Relaxed structures from a DFT study of CH2C(CH)NH2 adsorbed on Mo/N-terminated β-Mo2N(001)

They can include metastable forms and reference structures, such as a clean host or a free molecule. Learned potentials proposed many of the starting structures, and made any amorphous part.

A slab (C3H5Mo72N37), relaxed in rev-vdW-DF2 with the first 72 atoms held:
117
Lattice="12.0037 0 0 -3.0009 9.0027 0 0 0 25" pbc="T T F"
Mo 1.511 1.5 6
Mo 7.512 1.5 6
Mo -1.49 4.501 6
Mo 4.511 4.501 6
Mo 1.51 7.502 6
Mo 7.512 7.502 6
N 0.01 0 6.094
N 6.012 0 6.094
N 3.011 3.001 6.094
N 9.013 3.001 6.094
N 0.01 6.002 6.094
N 6.012 6.002 6.094
Mo 4.511 1.5 6.189
Mo 10.513 1.5 6.189
Mo 1.511 4.501 6.189
Mo 7.512 4.501 6.189
Mo -1.49 7.502 6.189
Mo 4.511 7.502 6.189
Mo 3.011 0 7.997
Mo 9.013 0 7.997
Mo 0.01 3.001 7.997
Mo 6.012 3.001 7.997
Mo 3.011 6.002 7.997
Mo 9.013 6.002 7.997
N 1.511 1.5 8.091
N 7.512 1.5 8.091
N -1.49 4.501 8.091
N 4.511 4.501 8.091
N 1.51 7.502 8.091
N 7.512 7.502 8.091
Mo 0.01 0 8.185
Mo 6.012 0 8.185
Mo 3.011 3.001 8.185
Mo 9.013 3.001 8.185
Mo 0.01 6.002 8.185
Mo 6.012 6.002 8.185
Mo 4.511 1.5 9.993
Mo 10.513 1.5 9.993
Mo 1.511 4.501 9.993
Mo 7.512 4.501 9.993
Mo -1.49 7.502 9.993
Mo 4.511 7.502 9.993
N 3.011 0 10.088
N 9.013 0 10.088
N 0.01 3.001 10.088
N 6.012 3.001 10.088
N 3.011 6.002 10.088
N 9.013 6.002 10.088
Mo 1.511 1.5 10.182
Mo 7.512 1.5 10.182
Mo -1.49 4.501 10.182
Mo 4.511 4.501 10.182
Mo 1.51 7.502 10.182
Mo 7.512 7.502 10.182
Mo 0.01 0 11.99
Mo 6.012 0 11.99
Mo 3.011 3.001 11.99
Mo 9.013 3.001 11.99
Mo 0.01 6.002 11.99
Mo 6.012 6.002 11.99
N 4.511 1.5 12.084
N 10.513 1.5 12.084
N 1.511 4.501 12.084
N 7.512 4.501 12.084
N -1.49 7.502 12.084
N 4.511 7.502 12.084
Mo 3.011 0 12.178
Mo 9.013 0 12.178
Mo 0.01 3.001 12.178
Mo 6.012 3.001 12.178
Mo 3.011 6.002 12.178
Mo 9.013 6.002 12.178
N 9.016 2.995 14.006
N 5.999 0.011 14.057
N 3.013 3.005 14.054
Mo 4.511 4.517 14.142
Mo 10.496 4.495 14.145
N 0.002 6 14.056
N 6.012 6.007 14.062
N -2.989 8.998 14.062
Mo 1.511 1.494 14.155
Mo 4.455 1.454 14.236
Mo 7.516 1.526 14.161
Mo 7.51 4.469 14.235
Mo 1.491 7.517 14.157
Mo 7.493 7.5 14.168
Mo 10.498 1.49 14.269
Mo 1.509 4.496 14.261
Mo -1.469 7.516 14.265
Mo 4.506 7.519 14.25
Mo 3.007 0.005 15.985
Mo 0.04 3 15.979
Mo 2.986 2.977 16.049
Mo 2.999 6.022 15.983
Mo 5.998 8.978 15.999
Mo 0.009 0.029 16.053
Mo 8.995 3.014 16.097
Mo 6.074 3.113 16.086
Mo 8.985 5.948 16.093
Mo 0.069 6.019 16.052
Mo 6.083 5.952 16.093
Mo 3.017 8.987 16.052
N 7.508 1.481 16.298
N -1.407 4.488 16.256
N 4.411 4.529 16.259
N 7.512 7.543 16.304
N 1.516 1.479 16.353
N 1.506 7.538 16.354
C 6.752 4.454 17.602
C 8.146 4.583 18.012
N 8.826 3.319 18.255
H 6.003 4.9 18.305
C 8.831 5.792 18.346
H 8.205 6.64 18.634
H 8.193 2.633 18.68
H 9.692 3.411 18.791
H 9.773 5.711 18.899

A slab (C3H5Mo72N37), relaxed in rev-vdW-DF2 with the first 72 atoms held:
117
Lattice="12.0037 0 0 -3.0009 9.0027 0 0 0 25" pbc="T T F"
Mo 1.511 1.5 6
Mo 7.512 1.5 6
Mo -1.49 4.501 6
Mo 4.511 4.501 6
Mo 1.51 7.502 6
Mo 7.512 7.502 6
N 0.01 0 6.094
N 6.012 0 6.094
N 3.011 3.001 6.094
N 9.013 3.001 6.094
N 0.01 6.002 6.094
N 6.012 6.002 6.094
Mo 4.511 1.5 6.189
Mo 10.513 1.5 6.189
Mo 1.511 4.501 6.189
Mo 7.512 4.501 6.189
Mo -1.49 7.502 6.189
Mo 4.511 7.502 6.189
Mo 3.011 0 7.997
Mo 9.013 0 7.997
Mo 0.01 3.001 7.997
Mo 6.012 3.001 7.997
Mo 3.011 6.002 7.997
Mo 9.013 6.002 7.997
N 1.511 1.5 8.091
N 7.512 1.5 8.091
N -1.49 4.501 8.091
N 4.511 4.501 8.091
N 1.51 7.502 8.091
N 7.512 7.502 8.091
Mo 0.01 0 8.185
Mo 6.012 0 8.185
Mo 3.011 3.001 8.185
Mo 9.013 3.001 8.185
Mo 0.01 6.002 8.185
Mo 6.012 6.002 8.185
Mo 4.511 1.5 9.993
Mo 10.513 1.5 9.993
Mo 1.511 4.501 9.993
Mo 7.512 4.501 9.993
Mo -1.49 7.502 9.993
Mo 4.511 7.502 9.993
N 3.011 0 10.088
N 9.013 0 10.088
N 0.01 3.001 10.088
N 6.012 3.001 10.088
N 3.011 6.002 10.088
N 9.013 6.002 10.088
Mo 1.511 1.5 10.182
Mo 7.512 1.5 10.182
Mo -1.49 4.501 10.182
Mo 4.511 4.501 10.182
Mo 1.51 7.502 10.182
Mo 7.512 7.502 10.182
Mo 0.01 0 11.99
Mo 6.012 0 11.99
Mo 3.011 3.001 11.99
Mo 9.013 3.001 11.99
Mo 0.01 6.002 11.99
Mo 6.012 6.002 11.99
N 4.511 1.5 12.084
N 10.513 1.5 12.084
N 1.511 4.501 12.084
N 7.512 4.501 12.084
N -1.49 7.502 12.084
N 4.511 7.502 12.084
Mo 3.011 0 12.178
Mo 9.013 0 12.178
Mo 0.01 3.001 12.178
Mo 6.012 3.001 12.178
Mo 3.011 6.002 12.178
Mo 9.013 6.002 12.178
N 0.018 5.985 14.026
N 0.001 0.009 14.052
N 3.01 2.991 14.061
N 9.003 3.015 14.06
N 6.011 6.005 14.058
Mo 1.499 7.476 14.136
Mo 7.521 7.519 14.147
N 3.007 8.999 14.052
Mo 1.471 1.498 14.183
Mo 7.493 1.516 14.154
Mo -1.468 4.526 14.179
Mo 4.514 4.492 14.158
Mo 7.46 4.459 14.24
Mo -1.482 7.492 14.232
Mo 4.54 1.517 14.259
Mo 10.525 1.524 14.253
Mo 1.5 4.489 14.281
Mo 4.511 7.495 14.258
Mo 6.089 0.016 16.047
Mo 9.003 0.01 15.976
Mo -0.002 2.966 16.006
Mo 3.02 3.025 16.049
Mo 6.01 3.002 15.982
Mo 3.022 6.006 15.977
Mo 9.026 6.036 16.021
Mo 0.023 8.992 15.984
Mo 9.003 2.974 16.05
Mo 5.984 5.969 16.053
Mo -2.9 8.879 16.132
Mo -0.073 6.065 16.164
N 1.58 7.501 16.24
N 1.514 1.52 16.326
N 10.499 4.466 16.301
N 7.421 7.516 16.262
N 7.512 1.526 16.356
N 4.51 4.481 16.351
C -2.145 7.457 17.548
H 9.149 6.713 18.055
C -0.799 7.351 18.051
N -0.117 8.629 18.16
C -0.123 6.159 18.444
H 2.276 0.33 18.593
H -0.747 5.312 18.744
H 0.779 8.569 18.652
H 0.823 6.252 18.985
